Relaxed point defects in Hf7SiO16 (Pc)

Each is one defect in a periodic cell, named by the atoms that it adds and removes. Nearby atoms may have rearranged, and its site needn't be the most stable one. Unless it was free, the lattice is the bulk crystal's, which may come from another functional.

Hf in place of one O atom (Hf29O63Si4, charge +2), loosely relaxed in r2SCAN:
96
Lattice="6.434 0 7.3687 0 10.1375 0 -8.4037 0 7.0215" pbc="T T T"
O -0.062 1.149 1.652
O 0.089 6.023 1.797
Hf -2.47 2.454 2.089
O -0.76 8.686 2.088
Hf 1.245 7.645 2.211
Si 0.866 2.515 2.333
O -0.733 3.405 2.6
O -2.311 5.948 3.134
O -2.2 0.797 3.226
O 1.472 9.327 3.244
Hf -4.126 10.062 3.493
Hf -0.52 5.233 3.622
Hf -0.429 10.1 3.584
O 1.299 4.007 3.673
Hf 3.084 4.958 3.668
O 0.619 1.653 3.902
O -3.145 3.365 3.936
O -2.931 8.396 3.881
O 0.627 6.845 4.223
O -4.19 0.9 5.229
O -1.015 4.291 5.314
O -4.047 5.77 5.25
O -0.236 9.104 5.319
O 3.02 0.745 5.363
Hf 0.363 2.845 5.498
O 3.211 5.709 5.515
Hf -3.141 7.548 5.679
Hf 4.274 7.451 5.667
Si -6.815 7.69 5.739
O -1.319 1.556 5.83
Hf -3.128 2.566 5.807
Si 0.47 7.555 5.843
O -5.183 8.368 5.821
O 2.172 8.104 5.916
Hf 4.107 2.392 6.019
Hf -6.995 2.533 6.025
O -1.247 6.905 5.97
O -5.145 3.358 6.099
O 2.145 3.33 6.36
O -6.483 6.142 6.575
O -6.595 0.744 6.802
O 0.799 6.11 6.802
O -2.812 9.175 6.807
O 4.464 8.993 7.037
Hf 2.377 9.781 7.029
Hf -4.767 10.096 6.968
Hf -4.85 5.131 7.084
Hf -1.028 10.132 7.153
O -2.846 3.962 7.292
Hf -1.235 5.262 7.29
O -7.273 8.327 7.328
Hf 6.088 5.087 7.446
Hf 2.491 5.173 7.37
Hf 6.296 9.954 7.431
O -0.084 3.644 7.49
O 4.526 3.789 7.48
O -3.554 1.492 7.622
O -3.373 6.54 7.596
O 0.32 8.567 7.552
O 4.161 6.372 7.721
O 3.345 1.408 7.784
O -7.416 3.445 7.851
Hf 1.072 2.251 8.338
O -4.805 9.144 8.737
O -0.726 0.977 8.828
O -4.818 4.221 8.872
O 2.537 9.042 8.934
O 2.42 3.89 8.97
O -1.005 6.106 9.137
Hf -3.541 2.733 9.225
O 1.905 6.469 9.316
Hf 3.93 7.641 9.304
Hf -3.542 7.652 9.323
O -5.875 1.836 9.374
O -5.491 6.622 9.418
Hf 0.235 7.711 9.44
O -1.767 8.649 9.437
O 2.007 1.574 9.919
O -1.88 3.666 9.986
Si -0.34 3.031 10.241
O -3.259 0.991 10.316
Hf -5.218 0.224 10.451
O 0.448 9.38 10.559
O -3.375 6.143 10.707
Hf -1.469 0.05 10.774
Hf 2.232 4.992 10.777
O 0.282 4.375 11.065
O -4.06 8.659 11.115
O -4.275 3.32 11.234
Hf -1.538 5.477 11.248
O -0.578 1.85 11.42
O -0.224 7.013 11.494
O -1.392 9.074 12.514
O -1.765 4.094 12.759
O -2.264 6.609 13.01
O -2.532 1.428 13.275

Hf in place of one O atom (Hf29O63Si4, charge +4), loosely relaxed in r2SCAN:
96
Lattice="6.434 0 7.3687 0 10.1375 0 -8.4037 0 7.0215" pbc="T T T"
O -0.143 1.105 1.493
O 0.099 5.848 1.863
Hf -2.366 2.489 2.045
Hf 1.239 7.498 2.131
O -0.767 8.584 2.058
Si 0.871 2.346 2.162
O -0.625 3.34 2.607
O -2.193 0.84 3.174
O -2.324 5.991 3.172
O 1.418 9.177 3.209
Hf -4.145 0.056 3.484
Hf -0.526 9.921 3.597
O 0.663 1.454 3.716
Hf 3.006 4.999 3.679
Hf -0.605 5.113 3.74
O 1.311 3.947 3.813
O -2.969 3.465 3.929
O -2.849 8.555 3.881
O 0.749 6.65 4.171
O -4.147 0.989 5.25
O -4.097 5.84 5.216
O 2.87 0.769 5.346
Hf 0.514 2.588 5.321
O -0.261 8.929 5.333
O -0.809 4.081 5.547
O 3.123 5.721 5.547
Hf -3.064 7.56 5.598
O -1.252 6.658 5.728
Si 0.488 7.43 5.65
Hf 4.294 7.387 5.691
O -1.236 1.463 5.78
Hf -2.976 2.617 5.774
Si -6.695 7.674 5.765
O -5.119 8.397 5.813
Hf -6.799 2.542 5.869
O 2.095 8.075 5.945
Hf 4.156 2.283 5.951
O -5.024 3.414 6.047
O 2.007 3.407 6.469
O -6.458 6.155 6.618
O -6.566 0.719 6.654
O -2.745 9.155 6.774
O 0.671 6.271 6.935
Hf -4.706 10.098 6.972
Hf -4.786 5.19 7.111
O 4.378 8.957 7.071
Hf 2.263 9.752 7.061
O -2.834 3.996 7.273
O -7.196 8.339 7.339
Hf -1.189 0.19 7.396
Hf -1.279 5.325 7.402
Hf 2.39 5.295 7.395
Hf 6.271 9.847 7.392
O 4.661 3.581 7.455
Hf 6.132 4.945 7.469
O -3.289 1.422 7.635
O -3.266 6.556 7.556
O 3.273 1.429 7.76
O -7.362 3.317 7.756
O 4.11 6.338 7.757
O 0.308 9.027 7.793
Hf 1.32 2.368 8.188
O -0.06 3.887 8.327
O -4.689 9.166 8.736
O -0.637 1.622 8.868
O 2.597 3.977 8.95
O -4.919 4.218 8.864
O 2.477 9.075 9.015
O -5.826 1.74 9.235
Hf -3.738 2.671 9.225
O -1.216 6.41 9.188
O -5.4 6.65 9.342
Hf 3.874 7.633 9.321
Hf -3.411 7.661 9.337
O 1.848 6.517 9.365
O -1.787 8.998 9.438
Hf 0.208 7.908 9.507
O 1.932 1.747 9.918
Si -0.645 3.023 9.925
O -2.113 3.746 9.943
O -3.378 1.029 10.384
Hf -5.288 0.093 10.467
O 0.369 9.534 10.696
O 0.244 4.227 10.772
Hf 2.187 4.984 10.785
O -3.401 6.181 10.777
Hf -1.637 0.116 11.087
O -4.026 8.67 11.148
O -0.655 1.936 11.264
O -4.381 3.344 11.274
Hf -1.561 5.469 11.274
O -0.194 6.984 11.528
O -1.449 8.894 12.572
O -1.651 4.041 12.736
O -2.551 1.168 13.001
O -2.34 6.44 13.056

Hf in place of one O atom (Hf29O63Si4, charge -2), relaxed in r2SCAN:
96
Lattice="6.434 0 7.3687 0 10.1375 0 -8.4037 0 7.0215" pbc="T T T"
Hf -0.081 9.949 0.093
O 0.143 1.073 1.665
O -0.049 5.946 1.801
O -0.817 8.615 2.241
Si 0.949 2.549 2.286
Hf 1.081 7.566 2.337
O -0.769 3.249 2.565
O -2.244 0.707 2.845
O 1.32 4.015 3.272
O -2.284 5.989 3.292
O 1.408 9.256 3.327
Hf -0.48 0.061 3.623
Hf -0.569 5.055 3.622
O 0.915 1.604 3.838
Hf 3.087 4.864 3.77
O -3.057 3.408 3.978
O -3.025 8.48 3.977
O 0.52 6.688 4.303
O -4.026 0.934 5.213
O -1.277 1.27 5.208
O -4.075 5.826 5.294
O -0.423 8.938 5.254
O 3.065 0.747 5.37
O -0.934 4.096 5.389
O 3.187 5.919 5.44
Hf 0.471 2.611 5.584
O 2.382 3.554 5.654
Hf -3.048 7.535 5.748
Hf -2.811 2.618 5.841
Hf 4.148 7.626 5.836
Si -6.736 7.738 5.806
Hf 4.162 2.351 5.914
Si 0.397 7.541 5.92
O 2.052 8.228 5.934
O -5.177 8.411 5.898
Hf -6.881 2.536 5.972
O -5.048 3.341 6.11
O -1.269 6.7 6.158
O -6.56 6.128 6.612
O -6.494 0.736 6.717
O 0.897 6.192 6.886
O -2.776 9.153 6.875
Hf -4.627 0.008 6.955
Hf -0.98 0.146 7.015
Hf -4.844 5.148 7.089
Hf 2.213 9.909 7.097
Hf 2.503 4.978 7.159
O 4.492 9.124 7.172
O 4.516 3.855 7.312
O -2.815 4.129 7.279
O 0.725 3.844 7.398
Hf -0.923 5.021 7.386
Hf 6.116 5.099 7.37
O -7.288 8.281 7.426
O 0.165 8.527 7.533
O -3.308 1.509 7.564
O -3.658 6.717 7.626
O 3.104 1.655 7.698
O -7.427 3.411 7.763
O 3.95 6.468 7.773
Hf 0.806 1.986 8.318
O -4.823 9.266 8.76
O -4.784 4.28 8.884
O 2.437 9.023 8.95
O -0.942 0.747 8.957
O 2.624 4.163 9.035
O -5.711 1.887 9.215
Hf -3.559 2.733 9.182
O -0.864 6.028 9.154
Hf 3.819 2.533 9.436
Hf -3.703 7.649 9.403
Hf 3.831 7.625 9.422
Hf 0.213 7.781 9.448
O -5.612 6.643 9.607
O 1.857 6.652 9.714
O -1.853 8.432 9.701
O -1.921 3.709 9.945
O 1.92 1.754 9.999
Si -0.433 3.007 10.203
O -3.342 0.983 10.341
Hf -5.365 0.269 10.444
O -3.367 6.008 10.543
O 0.419 9.408 10.646
Hf -1.57 0.006 10.774
Hf 2.283 0.009 10.817
Hf 2.202 5.007 10.844
O 0.287 4.3 11.018
O -4.09 3.304 11.164
Hf -1.569 5.511 11.215
O -4.171 8.68 11.181
O -0.656 1.845 11.403
O -0.263 7.009 11.601
O -1.394 9.039 12.612
O -1.676 4.098 12.711
O -2.495 6.52 12.965
O -2.492 1.431 13.322

Hf in place of one O atom (Hf29O63Si4, charge -4, atomic moments summing to 1.5 μB), loosely relaxed in r2SCAN:
96
Lattice="6.434 0 7.3687 0 10.1375 0 -8.4037 0 7.0215" pbc="T T T"
O 0.154 1.043 1.636
O -0.177 5.854 1.882
Si 0.948 2.547 2.266
O -0.921 8.568 2.311
Hf 0.928 7.493 2.388
O -0.706 3.2 2.513
O -2.262 0.754 2.793
O 1.329 3.993 3.248
O 1.344 9.199 3.345
Hf 2.947 0.264 3.398
Hf -4.263 4.743 3.574
Hf -0.536 0.015 3.659
Hf -0.678 4.867 3.741
Hf 3.013 4.962 3.738
O -2.166 6.237 3.719
O 0.868 1.563 3.798
O -3.194 8.612 3.962
O -2.614 3.649 4.15
O 0.604 6.536 4.345
O -4.101 1 5.118
O -1.331 1.191 5.239
O -4.127 5.881 5.227
O -0.628 8.674 5.196
O 2.886 0.874 5.345
O -0.477 3.992 5.535
O 3.281 5.92 5.462
Hf -2.833 7.449 5.577
Hf 0.732 2.357 5.7
O 2.406 3.595 5.707
Hf 4.177 2.376 5.818
Si -6.924 7.68 5.804
Hf 4.124 7.696 5.834
Hf -2.8 2.535 5.865
Hf -6.87 2.579 5.913
O -5.021 3.454 5.934
Si 0.412 7.413 5.942
O 2.032 8.207 5.938
O -5.389 8.373 5.943
O -1.172 6.52 6.252
O -6.617 6.069 6.648
O -6.504 0.785 6.673
O -2.798 9.125 6.751
Hf -4.657 10.04 6.772
Hf -0.915 0.002 6.963
Hf -4.803 5.22 7.03
O 1.003 6.144 6.97
O 4.448 9.271 7.091
O 4.585 3.872 7.235
O -2.724 4.111 7.21
Hf 2.643 4.989 7.232
Hf 2.221 9.916 7.173
Hf 6.156 5.156 7.36
O -7.482 8.219 7.439
Hf 6.336 10.001 7.407
O -3.472 1.525 7.544
Hf -0.733 4.848 7.475
O -3.621 6.769 7.541
O 0.153 8.452 7.519
O 3.204 1.703 7.647
O -7.401 3.407 7.717
O 1.018 3.826 7.77
O 4.035 6.576 7.762
Hf 0.794 1.847 8.448
O -4.837 9.355 8.706
O -4.794 4.335 8.828
O -1.066 0.678 8.895
O 2.35 8.773 8.936
O -5.746 1.922 9.23
Hf -3.663 2.728 9.157
O 3.157 4.483 9.184
O -0.824 6.011 9.166
Hf 3.896 2.583 9.309
Hf -3.754 7.705 9.312
O -5.663 6.702 9.518
Hf 0.313 7.738 9.501
Hf 3.767 7.498 9.581
O -1.888 8.399 9.669
O -2.017 3.733 9.917
O 1.848 6.493 9.905
O 2.034 2.344 10.164
Si -0.554 3.008 10.164
O -3.425 1.041 10.423
O -3.416 6.087 10.506
Hf 2.228 0.178 10.585
O 0.38 9.431 10.629
Hf -1.624 10.11 10.719
O 0.194 4.277 10.97
O -4.168 3.403 11.112
Hf -1.62 5.544 11.14
O -4.235 8.724 11.141
O -0.724 1.84 11.361
O -0.319 7.012 11.577
O -1.483 9.068 12.579
O -1.701 4.144 12.666
O -2.398 6.648 12.965
O -2.479 1.5 13.289

Hf in place of one O atom (Hf29O63Si4, charge +3, atomic moments summing to 0.6 μB), loosely relaxed in r2SCAN:
96
Lattice="6.434 0 7.3687 0 10.1375 0 -8.4037 0 7.0215" pbc="T T T"
O -0.077 1.148 1.646
O 0.084 6.057 1.787
Hf -2.471 2.465 2.092
O -0.761 8.714 2.071
Hf 1.263 7.671 2.22
Si 0.853 2.488 2.304
O -0.718 3.424 2.586
O -2.32 5.95 3.152
O -2.204 0.823 3.251
O 1.467 9.349 3.262
Hf -4.123 10.064 3.491
Hf -0.508 5.263 3.6
Hf -0.437 10.113 3.593
O 1.288 4.055 3.742
Hf 3.091 4.953 3.666
O 0.6 1.68 3.895
O -3.134 3.358 3.945
O -2.908 8.411 3.9
O 0.589 6.893 4.223
O -4.18 0.875 5.241
O -4.06 5.758 5.247
O -1.02 4.34 5.308
O 3.005 0.755 5.366
O -0.244 9.145 5.355
Hf 0.371 2.931 5.457
O 3.206 5.693 5.519
Hf 4.281 7.419 5.635
Hf -3.164 7.523 5.669
Si -6.812 7.675 5.746
Hf -3.106 2.534 5.809
O -5.191 8.363 5.817
O -1.25 1.554 5.886
Si 0.469 7.568 5.852
O 2.18 8.101 5.897
Hf 4.112 2.399 6.019
Hf -7 2.532 6.009
O -1.256 6.945 6.015
O -5.136 3.326 6.09
O 2.14 3.31 6.367
O -6.483 6.132 6.576
O -6.615 0.744 6.798
O 0.797 6.118 6.804
O -2.862 9.133 6.846
O 4.451 8.994 7.008
Hf 2.477 9.738 7.039
Hf -4.795 10.088 6.976
Hf -4.857 5.102 7.072
Hf -1.103 10.043 7.155
O -2.843 3.943 7.286
Hf -1.245 5.275 7.298
O -7.267 8.33 7.328
Hf 2.487 5.175 7.381
Hf 6.296 9.949 7.435
O -0.077 3.652 7.482
O 4.519 3.795 7.481
Hf 6.093 5.081 7.451
O -3.53 1.459 7.624
O -3.381 6.51 7.599
O 0.351 8.582 7.556
O 4.154 6.382 7.718
O 3.357 1.403 7.79
O -7.408 3.441 7.842
Hf 1.034 2.223 8.331
O -0.618 0.994 8.741
O -4.841 9.125 8.745
O -4.826 4.214 8.868
O 2.407 3.88 8.973
O 2.557 9.028 8.954
O -1.024 6.128 9.144
Hf -3.544 2.727 9.211
O 1.905 6.461 9.321
Hf 3.948 7.627 9.33
Hf -3.54 7.655 9.305
O -5.885 1.831 9.371
O -5.489 6.629 9.446
Hf 0.247 7.711 9.438
O -1.761 8.701 9.374
O 1.992 1.576 9.913
O -1.879 3.668 9.967
Si -0.352 3.031 10.243
O -3.244 0.993 10.3
Hf -5.208 0.227 10.459
O 0.439 9.384 10.559
O -3.379 6.163 10.725
Hf -1.485 0.019 10.807
Hf 2.234 4.975 10.777
O 0.281 4.362 11.056
O -4.016 8.676 11.11
O -4.267 3.312 11.227
Hf -1.541 5.48 11.248
O -0.585 1.835 11.397
O -0.228 7.012 11.492
O -1.402 9.057 12.519
O -1.77 4.09 12.753
O -2.262 6.601 13.017
O -2.536 1.414 13.26

Hf in place of one O atom (Hf29O63Si4, charge +1, atomic moments summing to 0.8 μB), loosely relaxed in r2SCAN:
96
Lattice="6.434 0 7.3687 0 10.1375 0 -8.4037 0 7.0215" pbc="T T T"
O -0.04 1.148 1.653
O 0.073 6.031 1.794
Hf -2.48 2.453 2.097
O -0.745 8.684 2.113
Hf 1.235 7.642 2.222
Si 0.871 2.527 2.343
O -0.735 3.403 2.598
O -2.303 5.942 3.136
O -2.191 0.781 3.205
O 1.474 9.325 3.25
Hf -4.125 10.067 3.466
O 1.313 4.017 3.629
Hf -0.513 5.213 3.625
Hf -0.425 10.115 3.597
Hf 3.097 4.967 3.664
O 0.62 1.661 3.909
O -3.14 3.369 3.946
O -2.925 8.395 3.89
O 0.629 6.838 4.227
O -4.193 0.888 5.22
O -1.039 4.298 5.321
O -4.047 5.781 5.251
O -0.237 9.099 5.316
O 3.03 0.75 5.364
Hf 0.338 2.807 5.54
O 3.215 5.726 5.507
Hf 4.249 7.481 5.7
Hf -3.127 7.558 5.689
Si -6.812 7.694 5.739
O -1.37 1.545 5.793
Hf -3.15 2.566 5.801
O -5.184 8.366 5.822
Si 0.468 7.554 5.856
O 2.155 8.112 5.946
Hf 4.108 2.39 6.01
Hf -6.996 2.534 6.017
O -1.243 6.901 5.973
O -5.154 3.373 6.09
O 2.164 3.347 6.333
O -6.494 6.142 6.574
O -6.587 0.745 6.801
O 0.799 6.092 6.792
O -2.794 9.186 6.816
Hf -4.755 10.092 6.965
Hf -0.98 0.028 7.142
Hf -4.854 5.141 7.082
O 4.485 8.987 7.077
Hf 2.337 9.827 7.064
O -2.851 3.959 7.295
Hf -1.225 5.244 7.286
O -7.271 8.326 7.334
Hf 6.091 5.099 7.438
Hf 2.488 5.151 7.358
Hf 6.299 9.955 7.438
O -0.068 3.66 7.499
O 4.534 3.799 7.463
O 0.284 8.525 7.548
O -3.594 1.509 7.622
O -3.386 6.55 7.598
O 4.153 6.366 7.724
O 3.358 1.429 7.783
O -7.416 3.447 7.846
Hf 1.082 2.188 8.295
O -4.803 9.154 8.74
O -0.825 0.997 8.849
O -4.814 4.221 8.866
O 2.539 9.001 8.947
O 2.432 3.885 8.968
O -1 6.105 9.137
Hf -3.525 2.739 9.222
O 1.904 6.46 9.325
Hf 3.951 7.634 9.312
Hf -3.548 7.652 9.328
O -5.877 1.841 9.382
O -5.498 6.621 9.414
Hf 0.238 7.708 9.439
O -1.778 8.625 9.482
O 2.028 1.591 9.937
O -1.861 3.656 9.975
Si -0.312 3.009 10.206
O -3.273 0.994 10.327
Hf -5.224 0.23 10.459
O 0.441 9.391 10.544
O -3.363 6.121 10.675
Hf -1.473 0.063 10.767
Hf 2.241 4.987 10.776
O 0.295 4.369 11.032
O -4.079 8.649 11.123
O -4.258 3.329 11.228
Hf -1.53 5.467 11.232
O -0.569 1.853 11.418
O -0.222 7.012 11.497
O -1.384 9.076 12.52
O -1.754 4.099 12.751
O -2.284 6.606 12.997
O -2.524 1.431 13.278

Hf in place of one O atom (Hf29O63Si4, charge -1, atomic moments summing to 0.8 μB), loosely relaxed in r2SCAN:
96
Lattice="6.434 0 7.3687 0 10.1375 0 -8.4037 0 7.0215" pbc="T T T"
Hf -0.093 9.945 0.093
O 0.135 1.079 1.665
O -0.022 5.951 1.813
O -0.809 8.628 2.204
Si 0.945 2.55 2.289
Hf 1.109 7.581 2.315
O -0.77 3.248 2.586
O -2.251 0.697 2.851
O 1.321 4.009 3.296
O -2.289 5.957 3.256
O 1.419 9.267 3.31
Hf -4.142 10.122 3.491
Hf -0.472 0.068 3.606
Hf -0.554 5.068 3.623
O 0.929 1.604 3.844
Hf 3.083 4.862 3.778
O -3.085 3.393 3.959
O -3.011 8.44 3.955
O 0.524 6.707 4.302
O -4.038 0.94 5.228
O -1.284 1.272 5.2
O -0.403 8.969 5.247
O -4.065 5.796 5.293
O 3.073 0.737 5.375
O -0.956 4.089 5.381
O 3.194 5.901 5.468
Hf 0.442 2.606 5.585
O 2.359 3.554 5.715
Hf -3.08 7.53 5.741
Hf -2.835 2.625 5.825
Hf 4.198 7.595 5.785
Si -6.745 7.733 5.795
Hf 4.144 2.359 5.941
Si 0.418 7.575 5.888
O 2.082 8.227 5.9
O -5.178 8.425 5.89
Hf -6.911 2.548 5.984
O -5.051 3.318 6.146
O -1.27 6.748 6.144
O -6.539 6.135 6.607
O -6.521 0.738 6.711
O -2.798 9.155 6.848
O 0.886 6.248 6.904
Hf -4.655 0.024 6.967
Hf -1.06 0.156 7.019
Hf -4.856 5.139 7.093
O 4.453 9.103 7.141
Hf 2.263 9.858 7.087
Hf 2.463 4.996 7.19
O -2.802 4.104 7.3
O 4.489 3.818 7.389
O 0.637 3.885 7.401
Hf -0.974 5.099 7.371
Hf 6.061 5.101 7.401
O -7.289 8.288 7.408
O 0.214 8.622 7.523
O -3.238 1.48 7.56
O -3.636 6.698 7.625
O 3.093 1.621 7.703
O -7.432 3.42 7.777
O 4.014 6.414 7.776
Hf 0.841 2.049 8.344
O -4.822 9.251 8.754
O -0.813 0.739 8.94
O -4.773 4.293 8.9
O 2.517 4.069 9.028
O 2.433 9.016 8.951
O -5.697 1.875 9.193
Hf -3.559 2.732 9.177
O -0.879 6.042 9.155
Hf 3.826 2.522 9.43
Hf 3.848 7.618 9.4
Hf -3.684 7.654 9.394
Hf 0.231 7.788 9.423
O -5.597 6.648 9.613
O 1.87 6.619 9.642
O -1.832 8.464 9.642
O 1.919 1.689 9.998
O -1.93 3.718 9.967
Si -0.442 3.031 10.236
O -3.307 0.975 10.304
Hf -5.346 0.272 10.442
O -3.37 6.051 10.6
O 0.435 9.378 10.656
Hf 2.198 5.007 10.829
Hf -1.543 10.136 10.767
O 0.273 4.307 11.075
O -4.127 3.276 11.163
Hf -1.565 5.519 11.244
O -4.143 8.695 11.166
O -0.657 1.846 11.407
O -0.246 7.012 11.584
O -1.409 9.042 12.595
O -1.737 4.098 12.737
O -2.438 6.548 12.991
O -2.51 1.432 13.333

Hf in place of one O atom (Hf29O63Si4, charge -3, atomic moments summing to 0.8 μB), loosely relaxed in r2SCAN:
96
Lattice="6.434 0 7.3687 0 10.1375 0 -8.4037 0 7.0215" pbc="T T T"
O 0.164 1.054 1.635
O -0.195 5.885 1.883
Hf -2.629 7.494 2.198
Si 0.957 2.552 2.265
O -0.903 8.577 2.303
Hf 0.958 7.501 2.384
O -0.705 3.216 2.513
O -2.246 0.764 2.783
O 1.331 4.004 3.243
O 1.357 9.208 3.335
Hf 2.962 0.265 3.4
Hf -0.524 0.03 3.634
Hf -4.271 4.817 3.585
Hf -0.661 4.891 3.733
O -2.22 6.184 3.703
O 0.891 1.57 3.8
Hf 3.038 4.92 3.755
O -3.139 8.607 3.973
O -2.686 3.603 4.086
O 0.575 6.566 4.347
O -4.077 0.973 5.114
O -1.308 1.192 5.231
O -0.561 8.754 5.224
O -4.162 5.886 5.262
O 2.915 0.859 5.352
O -0.567 3.986 5.516
O 3.251 5.935 5.456
Hf -2.882 7.434 5.592
Hf 0.694 2.372 5.708
O 2.408 3.601 5.675
Si -6.903 7.683 5.813
Hf 4.142 7.681 5.827
Hf 4.177 2.378 5.852
Hf -2.784 2.549 5.851
Hf -6.87 2.585 5.91
Si 0.411 7.452 5.948
O -5.358 8.371 5.933
O -5.017 3.432 5.973
O 2.025 8.232 5.959
O -1.19 6.56 6.243
O -6.503 0.786 6.665
O -6.621 6.073 6.658
O -2.808 9.109 6.747
Hf -4.67 10.055 6.779
Hf -1.02 0.004 6.976
O 0.976 6.163 6.981
Hf -4.823 5.206 7.069
O 4.457 9.261 7.084
O -2.743 4.121 7.204
Hf 2.611 4.99 7.202
Hf 2.285 9.916 7.181
O 4.571 3.876 7.266
Hf 6.154 5.15 7.37
O -7.455 8.235 7.436
Hf 6.344 10.003 7.41
O -3.385 1.489 7.533
Hf -0.778 4.876 7.462
O -3.627 6.756 7.562
O 0.132 8.489 7.55
O 3.218 1.689 7.673
O -7.395 3.417 7.719
O 0.959 3.784 7.654
O 4.013 6.555 7.763
Hf 0.779 1.889 8.442
O -4.835 9.344 8.702
O -0.971 0.667 8.888
O -4.775 4.316 8.852
O 2.417 8.807 8.934
O -5.726 1.917 9.214
Hf -3.647 2.702 9.152
O 3.012 4.438 9.151
O -0.83 6.006 9.172
Hf 3.889 2.608 9.334
Hf -3.762 7.699 9.329
O -5.657 6.675 9.524
Hf 0.287 7.74 9.491
O -1.888 8.41 9.669
O -2.02 3.746 9.92
O 1.854 6.546 9.905
O 1.992 2.198 10.113
Si -0.561 3.03 10.174
O -3.387 1.003 10.372
O -3.416 6.092 10.539
Hf 2.265 0.129 10.593
O 0.401 9.434 10.622
Hf -1.604 10.103 10.737
O 0.207 4.278 10.99
O -4.148 3.353 11.117
O -4.245 8.718 11.147
Hf -1.622 5.548 11.16
O -0.719 1.846 11.348
O -0.318 7.014 11.586
O -1.469 9.069 12.577
O -1.712 4.14 12.672
O -2.402 6.645 12.98
O -2.475 1.494 13.281

Si in place of one O atom (Hf28O63Si5, charge +2), loosely relaxed in r2SCAN:
96
Lattice="6.434 0 7.3687 0 10.1375 0 -8.4037 0 7.0215" pbc="T T T"
Hf -0.167 10.069 0.145
Hf -0.164 5.112 0.182
O -0.072 1.37 1.738
Hf -2.232 2.635 1.924
O -0.15 6.29 1.921
Hf -2.287 7.499 2.112
O -0.797 8.905 2.188
Hf 1.214 7.793 2.304
Si 0.977 2.714 2.369
O -0.638 3.704 2.442
O -2.338 0.964 3.132
O 1.424 4.166 3.379
O 1.351 9.491 3.37
O -2.282 6.025 3.545
Hf -0.53 0.194 3.731
Hf -0.415 5.239 3.829
O -2.977 3.323 3.939
O -3.066 8.524 3.912
O 0.531 1.919 4.039
O 0.642 6.911 4.324
O -4.323 0.744 5.066
O -4.256 5.703 5.211
O 2.954 0.864 5.365
O -0.406 9.087 5.393
O -0.625 4.179 5.543
O 3.23 5.789 5.482
Hf -3.176 7.347 5.519
Hf 4.345 7.468 5.638
Hf -3.184 2.337 5.685
O -1.335 1.319 5.844
O -5.319 8.194 5.839
Hf 4.183 2.444 5.946
O -5.119 3.262 5.921
Hf 0.514 2.595 5.967
O -1.279 6.766 6.02
Si 0.467 7.59 5.96
O 2.139 8.193 6.009
O 2.273 3.443 6.269
O -6.59 6.079 6.714
O -6.646 0.791 6.815
O -3.024 8.895 6.843
Hf -4.924 9.926 6.822
O 0.801 6.126 6.941
O 4.585 9.042 6.914
Hf -4.933 5.005 7.018
O -2.827 3.777 7.126
Hf 2.657 9.807 7.14
Hf -1.358 9.855 7.2
O 4.723 3.808 7.355
Hf -1.267 5.12 7.367
Hf 2.545 5.22 7.354
O -7.373 8.377 7.373
O -3.558 1.273 7.532
O -3.436 6.381 7.558
O 0.169 8.501 7.59
O 4.146 6.451 7.734
O 3.776 1.353 7.769
O -7.238 3.518 7.757
O -0.047 3.526 8.057
Si 0.915 1.134 8.35
O -4.994 9.146 8.72
O -0.78 1.013 8.759
O -4.693 4.247 8.836
O 2.769 8.826 8.914
O 2.82 4.065 8.974
Hf -3.557 2.646 9.104
O -1.07 6.136 9.108
Hf -3.622 7.676 9.183
O -1.87 8.773 9.305
O -5.845 1.898 9.434
Hf 0.278 7.596 9.45
O 1.952 6.445 9.465
O -5.546 6.688 9.467
O 1.299 2.07 9.675
O -1.855 3.583 9.747
Si -0.247 2.948 9.766
O -3.291 0.981 10.283
Hf -5.239 0.232 10.478
O 0.415 9.357 10.464
Hf 2.288 10.121 10.506
O 0.312 4.27 10.665
Hf -5.2 5.006 10.655
O -3.327 6.214 10.657
Hf -1.531 0.023 10.816
Hf 2.254 4.854 10.758
Hf -1.54 5.366 11.102
O -4.082 8.674 11.062
O -0.629 1.879 11.17
O -4.126 3.373 11.179
O -0.296 6.918 11.467
O -1.401 9.047 12.495
O -1.645 4.149 12.707
O -2.206 6.654 13.049
O -2.445 1.421 13.125
Si -0.543 7.595 13.125
Hf -0.571 2.503 13.154
